Relaxed structures: amorphous Ge27Sb26Sn15Se32

A learned potential made each cell by melting and quenching, and DFT then relaxed it at 0 K.

A cell of the glass, with its volume free (27 Ge, 26 Sb, 32 Se and 15 Sn atoms), relaxed in r2SCAN+rVV10:
100
Lattice="14.2155 0 0 0 14.2155 0 0 0 14.2155" pbc="T T T"
Se 1.74 5.135 0.003
Sn 3.476 7.224 0.077
Sn 13.097 6.387 0.18
Sb 8.589 12.623 0.178
Ge 0.25 13.744 0.266
Sb 4.375 1.528 0.431
Se 5.981 5.785 0.531
Se 8.618 2.719 0.616
Sb 5.306 9.793 0.96
Ge 10.04 6.672 1.163
Ge 12.661 2.537 1.276
Se 9.726 9.157 1.282
Sb 5.901 12.583 1.269
Sn 10.559 0.573 1.475
Se 0.705 1.526 1.524
Se 12.953 12.364 1.547
Sb 2.572 10.661 1.664
Ge 7.671 6.628 2.197
Se 12.798 4.346 2.794
Sn 7.211 2.373 2.899
Sb 4.001 3.867 2.855
Se 3.142 7.443 3.155
Sb 1.577 5.347 3.491
Sb 3.005 13.488 3.512
Sb 6.313 8.609 3.569
Sb 10.788 9.603 3.63
Se 9.6 1.655 3.95
Se 7.528 4.904 3.91
Sn 7.078 13.257 3.932
Se 13.766 7.854 4.298
Ge 3.726 1.763 4.406
Sb 8.196 10.558 4.375
Sn 12.295 0.372 4.513
Se 10.435 7.186 4.507
Sn 10.797 4.008 4.641
Sn 4.994 5.706 4.944
Sn 1.752 9.19 4.946
Sb 4.732 12.083 5.287
Se 1.677 2.349 5.533
Sb 0.697 13.352 5.493
Sb 5.922 1.762 6.012
Ge 8.453 6.96 6.002
Se 10.939 12.613 6.036
Sb 13.161 6.019 6.053
Se 12.391 2.39 6.226
Sb 1.715 5.247 6.515
Sb 8.812 14.041 6.798
Se 9.13 4.739 7.044
Sb 5.349 9.161 7.027
Ge 7.796 10.246 7.01
Se 0.109 11.271 6.971
Se 4.898 3.848 7.217
Se 2.36 7.75 7.2
Sb 4.451 13.991 7.409
Sb 1.592 0.756 7.643
Se 12.765 7.687 8.022
Ge 12.409 12.319 8.009
Sb 9.221 8.38 8.251
Sn 10.559 1.871 8.355
Sn 6.985 4.991 8.416
Ge 8.034 12.149 8.498
Ge 6.713 7.668 8.894
Se 12.787 0.243 8.951
Se 4.336 10.574 9.013
Sn 0.267 3.435 9.231
Ge 5.724 12.516 9.282
Sn 0.761 8.207 9.476
Ge 3.588 5.688 9.802
Se 11.925 4.078 9.865
Sb 11.736 10.606 9.942
Se 7.598 3.04 9.968
Sn 11.18 6.717 10.171
Se 1.196 5.648 10.462
Ge 9.472 11.938 10.532
Se 2.565 0.231 10.811
Ge 9.659 0.211 10.758
Se 4.085 3.646 11.244
Ge 6.053 8.179 11.25
Se 3.726 7.561 11.446
Ge 0.918 1.898 11.538
Ge 13.441 11.779 11.698
Ge 5.779 12.77 11.717
Sb 1.737 10.777 11.797
Ge 6.438 3.849 11.88
Se 12.885 7.719 11.999
Ge 13.548 0.006 12.248
Sn 10.457 3.357 12.195
Ge 7.734 14.159 12.353
Ge 6.045 10.367 12.484
Ge 7.012 6.218 12.585
Sb 8.758 10.355 12.609
Se 11.227 0.581 12.721
Ge 3.864 13.872 12.8
Se 9.388 6.311 12.936
Ge 2.572 3.07 13.211
Ge 6.766 1.951 13.439
Se 12.848 3.83 13.372
Sb 12.544 10.469 13.926
Ge 2.248 12.384 13.889
Sb 0.969 9.066 14.038

A cell of the glass, with its volume free (27 Ge, 26 Sb, 32 Se and 15 Sn atoms), relaxed in r2SCAN+rVV10:
100
Lattice="14.163 0 0 0 14.163 0 0 0 14.163" pbc="T T T"
Ge 2.105 1.698 0.093
Sb 11.245 13.137 0.091
Sn 6.213 12.701 0.172
Sn 11.499 6.468 0.381
Se 7.885 6.879 0.446
Se 7.143 10.154 0.375
Sb 13.599 2.09 0.455
Sn 7.492 4.132 0.48
Se 10.253 4.164 0.473
Sb 14.147 4.922 0.646
Ge 2.441 6.375 0.588
Se 1.072 11.944 0.865
Ge 5.803 8.068 0.975
Sn 2.385 9.493 1.116
Ge 8.784 13.227 1.251
Se 4.41 5.081 1.385
Se 8.886 1.476 1.524
Ge 2.233 13.861 1.7
Se 5.444 1.619 1.831
Ge 3.413 2.969 1.796
Sb 11.7 9.39 2.063
Sn 11.164 2.387 2.798
Se 5.985 12.171 3.006
Sn 8.659 6.967 3.093
Ge 4.367 13.982 3.072
Sb 9.218 10.066 3.27
Se 7.709 4.286 3.382
Sb 0.023 4.599 3.491
Sb 3.845 10.648 3.518
Se 11.439 13.774 3.489
Sb 13.593 10.922 3.738
Ge 9.135 12.886 3.736
Sb 0.766 0.469 3.813
Ge 2.064 2.816 3.874
Sb 1.903 6.764 3.888
Sn 7.712 1.548 4.081
Se 6.331 7.758 4.089
Sn 5.581 5.293 4.789
Sb 11.852 7.02 4.759
Sb 0.162 8.581 5.242
Sb 2.109 12.326 5.185
Se 9.999 2.45 5.49
Ge 10.266 9.116 5.511
Sb 4.202 0.089 5.815
Ge 9.488 4.981 5.995
Sb 11.818 11.261 6.036
Sn 11.981 0.44 6.172
Sb 3.293 3.269 6.204
Ge 2.156 5.761 6.415
Sn 3.204 9.48 6.549
Sb 6.763 13.077 6.504
Se 13.393 3.11 6.945
Sb 6.125 10.31 6.992
Ge 6.967 2.274 7.124
Se 7.2 4.781 7.103
Sb 8.246 8.295 7.105
Se 3.993 7.005 7.337
Ge 12.317 6.701 7.365
Ge 1.309 2.217 7.736
Se 9.926 13.686 7.932
Se 0.816 13.999 7.93
Se 13.377 10.443 7.96
Se 0.47 6.328 8.146
Se 10.556 5.303 8.269
Ge 11.976 8.652 8.793
Sn 3.316 13.371 8.837
Ge 11.994 2.992 9.014
Sb 8.721 1.55 9.131
Se 5.22 1.875 9.128
Sb 9.592 9.662 9.208
Se 3.007 10.644 9.167
Ge 6.65 13.963 9.172
Ge 5.428 10.565 9.616
Sb 11.602 12.782 9.915
Sn 4.49 5.286 9.996
Sb 1.969 3.314 10.137
Sb 13.478 0.804 10.235
Se 5.757 8.259 10.391
Sb 13.571 4.453 10.833
Ge 13.017 7.816 10.862
Sn 8.682 7.549 11.094
Se 14.133 11.317 11.27
Ge 5.963 12.527 11.254
Sn 1.586 8.763 11.39
Se 8.428 11.814 11.45
Se 3.019 13.611 11.592
Ge 5.875 2.055 11.661
Se 6.476 4.399 11.652
Se 11.205 6.457 11.809
Sb 9.888 14.018 11.915
Ge 3.299 1.85 12.016
Se 3.021 6.411 12.218
Se 12.411 2.452 12.27
Ge 12.725 9.726 12.4
Ge 4.887 8.069 12.703
Sn 0.469 13.505 12.705
Ge 8.863 9.765 12.845
Se 3.613 10.141 12.951
Se 0.137 8.53 13.843
Ge 10.988 10.565 13.921

A cell of the glass, with its volume free (27 Ge, 26 Sb, 32 Se and 15 Sn atoms), relaxed in r2SCAN+rVV10:
100
Lattice="14.1127 0 0 0 14.1127 0 0 0 14.1127" pbc="T T T"
Ge 10.773 2.375 0.054
Ge 0.404 0.988 0.159
Se 1.354 3.327 0.237
Ge 4.857 13.908 0.161
Se 13.727 11.572 0.293
Se 5.083 3.942 0.384
Se 8.598 6.056 0.747
Sn 9.935 8.967 0.676
Ge 1.915 10.905 0.712
Sn 2.48 6.86 0.992
Sb 13.013 9.255 1.275
Sb 6.565 1.396 1.607
Se 4.964 7.849 1.639
Se 11.847 5.675 1.937
Sb 2.841 13.136 1.871
Sn 10.51 13.39 1.91
Sn 3.146 2.871 2.444
Sb 11.921 3.153 2.396
Se 1.765 9.144 2.416
Ge 6.439 11.566 2.359
Sn 13.971 13.872 2.634
Se 7.879 13.474 2.9
Se 7.583 9.615 2.995
Se 9.473 2.88 3.194
Se 2.537 5.368 3.297
Ge 12.806 10.236 3.704
Se 6.868 4.9 3.84
Ge 4.453 12.149 3.756
Se 10.798 11.511 3.852
Se 1.438 1.384 4.118
Sn 4.866 6.607 4.167
Sb 9.91 7.499 4.276
Sb 3.825 9.762 4.741
Se 0.261 11.827 4.667
Sb 5.579 1.921 4.906
Sb 13.577 4.982 4.996
Sb 12.586 8.085 5.216
Se 11.749 0.728 5.371
Ge 10.043 2.464 5.475
Sb 8.894 9.942 5.457
Ge 4.723 13.641 5.714
Sn 13.903 2.243 6.01
Ge 11.17 4.552 6.199
Ge 7.377 4.845 6.214
Ge 1.946 10.916 6.212
Sb 3.566 3.463 6.33
Ge 9.418 6.244 6.607
Se 6.587 12.452 6.711
Sb 7.694 2.218 6.892
Se 7.023 8.609 6.914
Ge 5.335 10.353 7.047
Se 0.939 5.694 7.087
Sn 10.371 12.848 7.073
Ge 11.3 9.304 7.25
Ge 2.767 13.07 7.152
Sb 5.09 5.722 7.343
Se 12.583 11.389 7.718
Se 1.094 9.596 8.025
Sb 0.833 0.558 8.101
Se 12.015 3.743 8.304
Ge 13.353 5.685 8.775
Sb 2.838 2.481 8.934
Se 11.376 0.294 9.069
Ge 11.985 7.764 9.109
Sb 9.614 6.504 9.307
Sb 3.003 8.313 9.358
Se 9.496 11.042 9.424
Ge 3.548 12.625 9.453
Se 5.83 4.749 9.713
Sn 7.806 8.771 9.8
Sb 4.958 0.764 9.932
Sb 5.126 10.528 9.891
Se 8.953 2.581 9.957
Sb 7.785 12.696 10.44
Sn 3.088 5.251 10.486
Sn 12.142 11.766 10.456
Sn 12.936 2.258 10.749
Se 0.163 4.895 10.848
Ge 9.768 0.509 10.904
Sb 1.304 12.054 10.861
Ge 12.876 9.036 11.073
Sb 5.51 7.206 11.354
Sb 1.296 8.07 11.729
Sb 1.398 0.585 11.833
Sb 7.279 3.07 11.892
Sn 8.989 5.538 12.215
Ge 3.915 1.1 12.368
Se 11.289 4.082 12.528
Ge 4.913 9.766 12.546
Ge 2.514 10.285 12.533
Se 11.423 7.726 12.633
Se 8.103 9.215 12.622
Ge 3.389 3.51 12.779
Ge 8.075 11.627 12.868
Se 12.28 0.728 13.19
Sb 8.466 1.053 13.547
Sn 13.215 5.919 13.636
Se 10.276 11.661 13.917
Sn 6.178 6.339 14.05
Ge 5.883 11.652 14.017

A cell of the glass, with its volume free (27 Ge, 26 Sb, 32 Se and 15 Sn atoms), relaxed in r2SCAN+rVV10:
100
Lattice="14.2251 0 0 0 14.2251 0 0 0 14.2251" pbc="T T T"
Se 12.073 11.051 0.104
Sb 6.268 12.92 0.074
Se 9.557 2.329 0.178
Sn 9.346 11.618 0.334
Sb 3.449 13.318 0.416
Sn 5.81 9.81 0.569
Sn 12.839 0.49 0.769
Se 8.457 9.044 0.994
Sb 5.364 3.005 1.058
Se 0.307 6.721 1.179
Sb 1.624 10.23 1.455
Se 10.635 6.063 1.857
Se 13.237 2.98 1.951
Sb 4.442 7.073 1.986
Ge 4.404 0.806 2.171
Sn 1.566 4.264 2.241
Ge 12.067 9.869 2.238
Se 10.779 13.774 2.21
Se 0.366 13.263 2.319
Ge 12.56 7.416 2.369
Ge 3.852 11.406 2.368
Sn 8.649 1.086 2.458
Ge 1.961 7.915 2.68
Sb 5.479 4.729 3.342
Se 2.505 1.812 3.358
Ge 13.341 11.54 3.622
Ge 10.077 10.36 3.723
Sb 7.392 12.309 3.763
Sb 9.044 6.566 3.864
Sb 6.591 9.501 3.924
Ge 5.326 13.917 4.181
Ge 12.664 2.672 4.288
Se 10.218 2.502 4.442
Ge 1.319 14.217 4.479
Ge 12.847 7.166 4.779
Ge 0.819 8.199 4.944
Sb 3.269 12.392 4.926
Se 4.203 9.31 4.97
Sb 11.332 12.654 5.044
Ge 10.689 8.347 5.09
Ge 13.287 0.494 5.433
Se 6.356 1.568 5.359
Ge 9.713 4.611 5.549
Ge 13.135 4.801 5.517
Sn 4.012 3.036 5.579
Sb 0.588 10.736 5.757
Se 1.253 4.536 6.073
Sb 4.679 6.827 6.068
Ge 2.048 6.789 6.525
Ge 7.496 9.498 6.545
Se 7.572 4.554 6.62
Sb 7.992 12.097 6.628
Se 2.869 0.988 6.956
Sb 12.344 10.988 7.216
Sb 11.458 4.674 7.597
Sb 9.734 8.487 7.561
Se 9.686 0.665 7.653
Se 4.503 4.447 7.835
Ge 13.523 0.913 7.892
Sb 5.62 13.089 7.891
Sn 7.021 1.562 8.207
Sb 5.867 8.239 8.248
Ge 11.428 2.07 8.514
Sb 8.074 6.308 8.546
Sb 1.501 2.148 8.814
Ge 13.548 12.818 8.785
Ge 1.297 7.128 8.861
Se 14.151 8.953 9.299
Sn 9.345 12.64 9.461
Se 14.175 5.257 9.579
Sb 1.76 12.093 9.838
Sn 12.099 7.234 9.906
Se 5.939 11.714 10.115
Sn 3.436 4.422 10.343
Se 3.242 7.264 10.289
Se 11.979 12.917 10.653
Se 6.037 5.004 10.834
Se 8.087 0.529 11.03
Se 4.629 1.075 10.959
Ge 11.116 2.262 10.984
Sb 2.081 0.425 11.14
Se 9.738 4.234 11.18
Sn 11.836 10.285 11.613
Ge 6.076 13.479 11.703
Se 9.19 10.894 11.866
Se 13.135 2.824 12.13
Se 6.276 8.621 12.051
Se 0.648 11.415 12.119
Sn 0.361 5.362 12.3
Ge 2.021 7.577 12.487
Se 12.483 7.015 12.604
Sn 7.46 3.312 12.695
Sn 8.877 8.094 12.702
Sb 10.143 0.388 12.754
Ge 5.816 6.378 12.775
Sb 2.767 10.102 13.021
Sn 11.32 4.606 13.456
Ge 3.627 6.188 13.846
Sb 2.913 3.608 13.855
Se 7.665 5.685 14.128

A cell of the glass, with its volume free (27 Ge, 26 Sb, 32 Se and 15 Sn atoms), relaxed in r2SCAN+rVV10:
100
Lattice="14.077 0 0 0 14.077 0 0 0 14.077" pbc="T T T"
Se 6.725 0.27 0.048
Sb 9.006 8.397 0.193
Se 8.851 11.207 0.162
Sb 12.984 11.163 0.156
Se 3.584 7.611 0.442
Sb 1.983 9.921 0.354
Sb 11.185 4.365 0.936
Ge 13.664 13.662 0.873
Sb 2.178 13.085 1.12
Ge 2.384 5.748 1.23
Ge 12.476 6.657 1.24
Se 5.144 11.212 1.196
Sn 9.279 0.839 1.481
Sn 2.597 2.05 1.754
Ge 7.722 3.211 2.019
Sn 5.958 8.783 1.975
Sb 5.686 1.455 2.099
Se 14.017 3.268 2.161
Ge 10.831 8.221 2.169
Sb 6.257 5.528 2.531
Ge 8.648 12.123 2.536
Ge 12.177 10.244 2.572
Sb 12.141 0.426 2.899
Se 3.726 4.497 2.884
Sb 0.331 5.889 2.908
Sb 0.604 9.268 2.942
Sb 9.089 6.673 3.545
Se 8.147 9.957 3.563
Sb 1.388 12.01 3.628
Ge 10.991 12.175 3.607
Sn 6.532 13.52 4.086
Sb 10.818 4.479 4.171
Se 2.573 1.076 4.362
Ge 8.435 3.298 4.424
Sb 4.309 8.79 4.426
Se 8.781 0.942 4.758
Sb 3.948 11.63 4.868
Sn 0.045 0.303 5.297
Sb 6.299 4.719 5.338
Se 13.901 3.208 5.471
Ge 7.486 10.968 5.745
Sn 2.614 6.557 5.815
Ge 7.796 6.898 5.936
Sn 2.519 3.101 6.149
Ge 10.906 12.196 6.167
Sb 11.77 6.119 6.347
Ge 6.2 8.873 6.28
Sb 12.917 9.138 6.505
Se 5.793 0.445 6.608
Se 1.457 8.916 6.718
Se 9.61 10.155 6.876
Se 13.055 11.773 7.101
Sb 9.987 0.454 7.289
Se 2.845 11.97 7.264
Ge 7.569 13.089 7.386
Ge 9.487 6.301 7.742
Sb 12.913 3.92 7.778
Se 9.352 3.818 7.89
Se 4.296 6.402 7.92
Se 1.685 1.327 8.079
Se 1.126 5.198 8.176
Ge 4.847 8.7 8.378
Sn 6.586 3.942 8.529
Sn 3.887 13.948 8.771
Ge 2.557 9.902 8.862
Ge 12.655 8.443 9.109
Se 6.697 11.787 9.319
Sn 8.972 10.189 9.622
Se 11.059 0.621 9.813
Ge 0.224 6.731 9.793
Se 4.089 3.448 9.987
Ge 6.788 8.447 10.001
Se 7.389 1.765 10.192
Sn 1.473 2.966 10.292
Sb 10.601 7.085 10.258
Se 7.174 6.013 10.378
Sb 13.709 10.572 10.38
Sn 9.798 3.073 10.578
Se 2.142 7.711 10.829
Sb 1.792 12.983 10.855
Sb 12.714 5.274 11.375
Ge 5.654 12.794 11.536
Sn 9.202 13.706 11.499
Sn 4.632 5.714 11.552
Se 3.633 11.365 11.672
Sb 11.336 11.349 11.884
Sn 5.206 1.743 11.971
Ge 0.627 8.926 12.321
Se 2.178 1.039 12.366
Se 6.279 8.771 12.416
Ge 10.858 8.767 12.389
Sb 13.42 1.014 12.698
Ge 12.861 7.442 13.006
Se 10.595 1.19 13.239
Se 1.725 4.607 13.283
Ge 6.493 11.109 13.277
Ge 8.057 3.454 13.435
Se 5.653 4.071 13.499
Se 9.438 5.607 13.461
Ge 13.567 3.567 13.746

A cell of the glass, with its volume free (27 Ge, 26 Sb, 32 Se and 15 Sn atoms), relaxed in r2SCAN+rVV10:
100
Lattice="14.1187 0 0 0 14.1187 0 0 0 14.1187" pbc="T T T"
Se 10.678 10.985 0.059
Se 7.274 12.085 0.089
Se 1.722 0.345 0.343
Sb 10.167 0.981 0.384
Se 4.962 1.132 0.903
Ge 7.808 3.911 0.885
Se 13.314 3.995 0.935
Ge 13.564 0.112 1.05
Se 8.401 8.259 1.428
Se 4.056 7.446 1.568
Ge 12.239 2.056 1.735
Se 12.365 7.485 1.668
Ge 4.518 9.781 1.817
Sn 13.02 10.266 1.865
Ge 8.888 11.096 1.9
Se 9.681 4.653 2.194
Sn 1.399 7.074 2.335
Sb 2.521 11.431 2.322
Ge 6.431 2.357 2.401
Sb 2.328 3.001 2.377
Se 9.581 13.67 2.484
Se 13.709 12.933 3.075
Se 4.636 3.979 3.229
Sn 10.183 7.462 3.348
Se 1.182 9.558 3.502
Se 6.134 9.92 3.546
Se 11.088 10.173 3.858
Se 12.058 2.252 4.034
Sb 0.694 4.633 3.976
Sn 6.107 7.037 3.986
Sn 2.073 0.247 4.071
Sn 11.494 13.686 4.597
Sb 8.709 2.306 4.836
Sb 6.428 0.526 5.06
Se 3.62 7.056 5.342
Ge 5.131 2.881 5.374
Sb 13.419 7.486 5.479
Se 7.76 8.413 5.848
Se 3.627 12.679 5.782
Sb 11.19 5.759 5.918
Sb 8.759 12.085 5.928
Se 0.45 1.248 5.983
Sb 7.191 4.472 6.048
Ge 2.275 5.055 6.121
Ge 12.042 9.743 6.132
Sn 5.982 10.724 6.277
Se 13.362 11.739 6.38
Sb 10.432 1.62 7.078
Ge 4.224 8.622 7.133
Ge 3.647 3.244 7.312
Se 1.899 9.358 7.447
Ge 9.894 10.208 7.447
Ge 6.581 0.862 7.761
Ge 2.013 1.39 7.755
Sb 13.006 3.95 7.863
Sb 0.639 6.344 7.935
Ge 3.101 13.277 8.021
Sb 8.863 13.688 8.278
Ge 6.325 3.289 8.378
Sb 8.179 8.243 8.419
Sb 10.808 7.037 8.469
Sn 12.665 12.991 8.674
Sb 5.283 6.792 8.844
Sb 9.084 3.276 9.014
Ge 2.222 11.162 8.99
Ge 5.243 13.496 9.191
Sn 13.089 9.137 9.275
Se 10.979 10.959 9.523
Sb 6.317 11.089 9.462
Sb 2.978 4.963 9.59
Sb 0.891 2.834 9.725
Sb 11.327 4.733 10.079
Se 0.286 11.576 10.319
Ge 3.95 10.354 10.538
Se 9.037 1.525 10.94
Ge 4.526 8.03 11.054
Sb 5.372 3.405 11.213
Se 3.162 1.547 11.284
Se 7.631 5.224 11.435
Se 8.477 8.935 11.643
Ge 4.747 13.877 11.578
Sn 8.571 11.705 11.688
Se 12.99 1.677 11.898
Ge 3.024 6.254 12.015
Ge 12.808 8.436 11.968
Se 13.408 6.065 12.234
Ge 3.862 11.757 12.531
Sn 9.341 3.49 12.735
Ge 6.317 8.494 12.654
Se 1.012 9.059 12.675
Sb 6.567 1.149 12.946
Sb 12.128 13.534 12.995
Sn 1.145 2.693 13.057
Se 4.38 4.762 13.389
Ge 1.214 6.803 13.631
Sn 10.436 8.38 13.663
Sb 1.437 11.767 13.717
Ge 5.55 10.51 13.835
Sn 6.723 6.129 13.866
Sn 11.226 5.407 14.115
